Relaxed structures: SnO on WTe2

In the stack, the two sheets are strained by up to about 3% to share a cell.

The stack (O28Sn28Te36W18), relaxed in r2SCAN+rVV10:
110
Lattice="10.6282 0 0 3.0997 18.5096 0 0 0 23.9191" pbc="T T F"
Te 3.49 2.056 7.003
Te 7.033 2.054 7.008
Te 10.575 2.055 7.003
Te 1.644 5.142 7.003
Te 5.187 5.139 7.005
Te 8.73 5.139 7.005
Te 3.34 8.225 7.004
Te 6.885 8.224 7.004
Te 10.428 8.226 7.006
Te 5.039 11.309 7.002
Te 8.584 11.309 7.005
Te 12.125 11.31 7.007
Te 3.192 14.394 7.004
Te 6.738 14.395 7.002
Te 10.28 14.394 7.008
Te 4.891 17.481 7
Te 8.436 17.479 7.006
Te 11.977 17.479 7.008
W 0.007 0.003 8.798
W 3.55 0.004 8.794
W 7.093 -0.002 8.805
W 1.705 3.09 8.794
W 5.247 3.086 8.801
W 8.791 3.085 8.802
W 3.402 6.174 8.798
W 6.945 6.167 8.8
W 10.486 6.173 8.8
W 1.557 9.258 8.802
W 5.1 9.253 8.796
W 8.642 9.255 8.8
W 3.255 12.339 8.799
W 6.797 12.339 8.793
W 10.341 12.34 8.804
W 4.951 15.426 8.791
W 8.495 15.426 8.802
W 12.037 15.424 8.805
Te 3.482 2.059 10.589
Te 7.032 2.051 10.602
Te 10.583 2.059 10.592
Te 1.644 5.148 10.591
Te 5.185 5.138 10.597
Te 8.732 5.139 10.598
Te 3.342 8.227 10.597
Te 6.883 8.218 10.592
Te 10.428 8.229 10.599
Te 5.043 11.303 10.586
Te 8.577 11.309 10.596
Te 12.127 11.312 10.604
Te 3.202 14.394 10.594
Te 6.73 14.392 10.583
Te 10.278 14.394 10.606
Te 4.894 17.481 10.579
Te 8.427 17.48 10.599
Te 11.982 17.479 10.603
Sn 7.047 4.137 14.549
Sn 4.453 6.782 14.55
Sn 9.768 6.778 14.55
Sn 1.858 9.425 14.547
Sn 9.9 12.073 14.548
Sn 10.024 17.359 14.549
Sn 4.334 1.489 14.555
Sn 9.635 1.489 14.553
Sn 1.734 4.129 14.554
Sn 7.176 9.432 14.553
Sn 4.576 12.076 14.556
Sn 7.308 14.718 14.559
Sn 12.608 14.717 14.551
Sn 4.704 17.357 14.563
O 2.968 0.171 15.717
O 8.281 0.17 15.718
O 5.689 2.816 15.715
O 11 2.813 15.716
O 3.093 5.459 15.712
O 8.408 5.459 15.714
O 5.815 8.104 15.712
O 11.128 8.103 15.713
O 3.22 10.747 15.713
O 8.536 10.749 15.714
O 5.942 13.393 15.715
O 11.255 13.392 15.716
O 3.345 16.035 15.718
O 8.663 16.039 15.718
O 0.309 0.172 15.761
O 5.626 0.169 15.761
O 3.033 2.812 15.76
O 8.343 2.816 15.758
O 5.75 5.46 15.756
O 11.067 5.458 15.756
O 3.157 8.103 15.756
O 8.471 8.103 15.755
O 5.876 10.749 15.757
O 11.192 10.746 15.756
O 3.281 13.394 15.759
O 8.599 13.389 15.759
O 6.005 16.035 15.762
O 11.317 16.037 15.76
Sn 1.67 1.493 16.923
Sn 6.984 1.492 16.922
Sn 4.391 4.137 16.92
Sn 9.704 4.136 16.921
Sn 1.797 6.781 16.919
Sn 7.111 6.781 16.919
Sn 4.517 9.425 16.92
Sn 9.832 9.426 16.92
Sn 7.238 12.07 16.921
Sn 12.551 12.07 16.921
Sn 4.643 14.714 16.923
Sn 9.959 14.715 16.923
Sn 7.365 17.359 16.923
Sn 12.677 17.357 16.923
